Relaxed surfaces of Ti4Tc4Si7 (I4/mmm)

Miller indices refer to the conventional cell with roughly a = 13.0 Å, c = 5.2 Å. A slab's termination, or an adsorbate's site, needn't be the most stable one. Unless it was free, the lattice is the bulk crystal's, which may come from another functional.

A (321) slab (56 Si, 32 Tc and 32 Ti atoms), relaxed in r2SCAN with the first 47 atoms held:
120
Lattice="9.5959 0 0 -3.3903 15.3865 0 0 0 27.0034" pbc="T T F"
Si 3.229 14.896 11.293
Si 5.941 2.477 11.439
Si 4.783 8.73 11.399
Ti -2.034 12.928 11.495
Tc 8.188 1.414 11.682
Si 0.449 13.552 11.804
Si 0 3.406 11.88
Tc 4.12 6.437 11.941
Tc 2.764 12.546 12.003
Si 0.678 0.191 12.063
Si 6.435 5.431 12.14
Tc 2.085 2.183 12.261
Ti -0.678 6.055 12.449
Si 4.333 1.12 12.505
Si 2.1 10.253 12.545
Si 3.655 4.088 12.651
Si -1.696 10.476 12.712
Si 1.805 6.525 12.963
Ti 6.566 8.079 13.082
Ti 5.203 10.937 13.059
Tc 7.51 3.378 13.161
Ti 5.21 14.097 13.264
Tc 3.442 8.402 13.419
Tc 2.086 14.511 13.481
Ti 0.318 8.816 13.637
Tc 1.407 4.148 13.74
Ti 0.325 11.976 13.841
Ti -1.038 14.834 13.819
Si 7.113 1.001 13.937
Si 5.263 3.439 14.25
Si -2.373 12.438 14.188
Si 4.585 6.407 14.396
Si 3.427 12.66 14.356
Ti 0 1.471 14.452
Tc 6.832 5.343 14.639
Si 2.483 2.096 14.761
Si -1.356 7.336 14.837
Tc 2.764 10.367 14.898
Tc 4.798 1.089 14.959
Si -0.678 4.121 15.02
Si 5.079 9.361 15.097
Tc 0.729 6.113 15.218
Ti -2.034 9.985 15.406
Si 2.977 5.05 15.462
Si 0.744 14.183 15.502
Si 2.299 8.017 15.607
Si -3.052 14.406 15.669
Ti 7.841 6.018 7.784
Tc 5.428 6.25 8.05
Si 6.662 8.426 8.002
Si 6.041 3.927 8.061
Ti 1.569 6.802 8.215
Ti 3.371 4.233 8.275
Si 0.475 4.438 8.439
Si 5.094 10.81 8.36
Si -1.201 11.018 8.583
Si 1.903 9.343 8.733
Si 4.229 13.214 8.71
Ti -0.542 8.614 8.846
Tc 4.378 8.657 8.926
Tc 6.58 12.534 8.889
Si 7.755 1.353 9.183
Tc 5.411 1.907 9.207
Si -2.024 14.74 9.192
Si 2.098 12.498 9.426
Tc -0.225 13.099 9.431
Si 1.492 14.953 9.386
Si 3.564 6.457 9.587
Ti 0.652 1.993 9.787
Si -0.317 6.303 9.908
Ti 7.805 3.957 10.029
Si 3.258 2.639 10.202
Ti 6.57 7.027 10.219
Tc 5.434 14.727 10.172
Tc 4.899 4.522 10.334
Ti 6.692 10.068 10.361
Tc 3.373 10.623 10.39
Tc 2.934 0.231 10.694
Ti 0.375 10.874 10.69
Ti 1.807 4.885 10.757
Ti 1.733 8.001 10.916
Si 5.121 12.372 10.978
Si -0.971 8.452 11.354
Si 0.406 10.464 15.878
Ti 3.816 14.878 16.034
Ti 5.134 12.012 16.099
Ti 7.184 2.638 16.163
Tc 6.007 7.273 16.242
Tc 4.027 2.997 16.55
Tc 2.075 12.234 16.471
Ti -1.068 12.857 16.519
Ti 2.407 0.525 16.726
Si 5.725 4.856 16.73
Tc 0.093 8.119 16.77
Ti 1.091 3.568 16.878
Si 9.277 1.159 17.036
Ti 8.324 5.542 17.11
Si 5.431 1.12 17.28
Si 3.905 7.959 17.37
Tc 5.58 9.743 17.5
Tc 3.613 5.546 17.723
Si 1.27 6.152 17.688
Si 7.544 8.292 17.703
Si 6.874 11.662 17.869
Tc 1.284 14.311 17.929
Si 1.458 9.704 18.044
Tc -0.819 10.37 18.03
Si 3.483 10.801 18.061
Si 3.572 13.395 18.188
Ti 6.171 14.128 18.172
Si 8.488 3.029 18.482
Ti 7.365 0.677 18.696
Ti 5.554 3.267 18.675
Si 2.865 3.545 18.827
Si 0.311 12.32 18.795
Tc 3.683 1.299 18.893
Si -0.94 14.587 18.987
Ti 1.134 1.551 19.147
Tc 5.115 12.031 19.264
Tc -1.873 12.643 19.786

A (101) slab (84 Si, 48 Tc and 48 Ti atoms), relaxed in r2SCAN with the first 70 atoms held:
180
Lattice="9.5959 0 0 -1.3561 19.1438 0 0 0 28.8269" pbc="T T F"
Si 9.257 0.315 11.834
Si 8.579 9.887 11.834
Si 1.805 7.259 11.971
Si 1.127 16.831 11.971
Si 5.461 0.387 12.103
Ti 7.244 2.191 12.132
Si 8.918 4.097 12.103
Si 4.783 9.959 12.103
Ti 6.566 11.763 12.132
Si 8.24 13.669 12.103
Tc 4.12 2.383 12.559
Tc 6.832 5.294 12.559
Tc 3.442 11.954 12.559
Tc 6.154 14.866 12.559
Ti 0.996 2.428 13.024
Si 2.977 4.555 13.024
Si 4.585 6.28 13.024
Ti 6.566 8.407 13.024
Ti 0.318 12 13.024
Si 2.299 14.127 13.024
Si 3.907 15.852 13.024
Ti 5.888 17.979 13.024
Tc 0.729 5.541 13.49
Tc 3.442 8.453 13.49
Tc 0.051 15.113 13.49
Tc 2.764 18.025 13.49
Si 2.778 0.877 13.945
Si 8.24 6.738 13.945
Ti 0.318 8.644 13.916
Si 2.1 10.448 13.945
Si 7.562 16.31 13.945
Ti -0.36 18.216 13.916
Si 5.757 3.577 14.077
Si 5.079 13.149 14.077
Si 8.578 0.948 14.214
Si 7.9 10.52 14.214
Ti 5.881 1.096 14.772
Ti 8.24 3.628 14.772
Ti 5.203 10.668 14.772
Ti 7.562 13.2 14.772
Tc 3.442 3.014 14.935
Tc 6.154 5.926 14.935
Tc 2.764 12.586 14.935
Tc 5.476 15.498 14.935
Si 2.299 6.798 14.972
Si 1.621 16.37 14.972
Si 1.127 3.928 15.401
Si 5.079 8.17 15.401
Si 0.449 13.5 15.401
Si 4.401 17.742 15.401
Si 3.907 5.3 15.829
Si 3.229 14.872 15.829
Tc 0.051 6.173 15.866
Tc 2.764 9.085 15.866
Tc -0.627 15.745 15.866
Tc 2.086 18.656 15.866
Ti 1.003 1.431 16.029
Ti 7.562 8.47 16.029
Ti 0.325 11.002 16.029
Ti 6.884 18.042 16.029
Si 7.901 1.579 16.587
Si 7.223 11.151 16.587
Si 0.449 8.522 16.724
Si -0.229 18.094 16.724
Si 4.105 1.65 16.856
Ti 5.888 3.455 16.885
Si 7.562 5.36 16.856
Si 3.427 11.222 16.856
Ti 5.21 13.027 16.885
Si 6.884 14.932 16.856
Si 0.912 2.338 7.216
Si 0.234 11.909 7.216
Si 6.036 8.713 7.346
Si 5.358 18.284 7.346
Tc 6.027 1.504 7.671
Tc 5.349 11.075 7.671
Ti 8.5 0.901 7.767
Si 6.319 4.513 7.8
Ti 7.822 10.473 7.767
Si 5.641 14.085 7.8
Tc 8.591 3.556 7.893
Tc 7.913 13.128 7.893
Si 4.211 3.227 8.396
Si 3.533 12.799 8.396
Ti 7.825 7.198 8.534
Ti 7.147 16.77 8.534
Ti 2.58 1.029 8.598
Tc 1.916 3.974 8.649
Tc 5.447 6.702 8.587
Si 3.985 8.968 8.554
Ti 1.902 10.601 8.598
Tc 1.238 13.546 8.649
Tc 4.769 16.274 8.587
Si 3.307 18.539 8.554
Si 0.019 5.441 9.121
Si -0.659 15.012 9.121
Ti 1.876 7.445 9.392
Ti 1.198 17.017 9.392
Si 7.075 2.43 9.522
Si -0.226 9.216 9.486
Si 6.397 12.002 9.522
Si -0.904 18.787 9.486
Si 3.655 5.442 9.936
Si 2.977 15.014 9.936
Tc 4.729 1.497 10.085
Ti 0.015 2.471 10.07
Ti 6.535 9.421 10.072
Tc 4.051 11.069 10.085
Ti -0.663 12.043 10.07
Ti 5.857 18.993 10.072
Tc 7.444 4.775 10.155
Tc 6.766 14.346 10.155
Si 2.537 2.654 10.677
Si 1.859 12.226 10.677
Si 6.336 6.939 10.777
Si 5.658 16.511 10.777
Si 5.239 3.913 10.926
Tc 3.987 7.915 10.852
Si 4.561 13.485 10.926
Tc 3.309 17.487 10.852
Tc 1.444 4.891 11.084
Tc 0.765 14.463 11.084
Ti 8.907 7.213 11.338
Ti 8.229 16.785 11.338
Ti 2.319 0.193 11.426
Ti 1.641 9.765 11.426
Tc 2.813 3.726 17.355
Tc 5.401 6.504 17.352
Tc 2.135 13.298 17.355
Tc 4.723 16.076 17.352
Ti 5.893 0.098 17.743
Ti 9.235 3.689 17.749
Ti 5.215 9.67 17.743
Ti 8.557 13.261 17.749
Si 1.618 5.779 18.035
Si 3.274 7.55 18.034
Si 0.94 15.351 18.035
Si 2.596 17.122 18.034
Tc 2.768 0.108 18.257
Tc 9.007 6.805 18.256
Tc 2.09 9.679 18.257
Tc 8.329 16.376 18.256
Ti 9.226 0.345 18.515
Ti 8.548 9.917 18.515
Si 1.466 2.165 18.61
Si 6.864 7.958 18.607
Si 0.788 11.737 18.61
Si 6.185 17.53 18.607
Si 7.227 2.207 18.826
Si 6.549 11.779 18.826
Si 4.384 4.861 19.086
Si 3.706 14.433 19.086
Ti 4.587 2.305 19.464
Ti 6.946 4.836 19.463
Ti 3.909 11.877 19.464
Ti 6.268 14.408 19.463
Tc 2.052 4.136 19.866
Tc 4.943 7.237 19.871
Tc 1.374 13.708 19.866
Tc 4.265 16.808 19.871
Si -0.158 5.177 20.149
Si 3.749 9.367 20.148
Si -0.836 14.749 20.149
Si 3.071 18.939 20.148
Si 0.876 8.122 20.216
Si 0.198 17.694 20.216
Si 2.649 6.478 20.337
Si 1.971 16.05 20.337
Ti 7.03 0.21 20.507
Tc 2.128 0.943 20.481
Ti 9.206 2.549 20.505
Tc 8.122 7.387 20.484
Ti 6.352 9.782 20.507
Tc 1.45 10.515 20.481
Ti 8.527 12.121 20.505
Tc 7.444 16.959 20.484
Si 6.663 2.733 21.042
Si 5.985 12.305 21.042
Si 9.507 0.085 21.202
Si 8.829 9.657 21.202
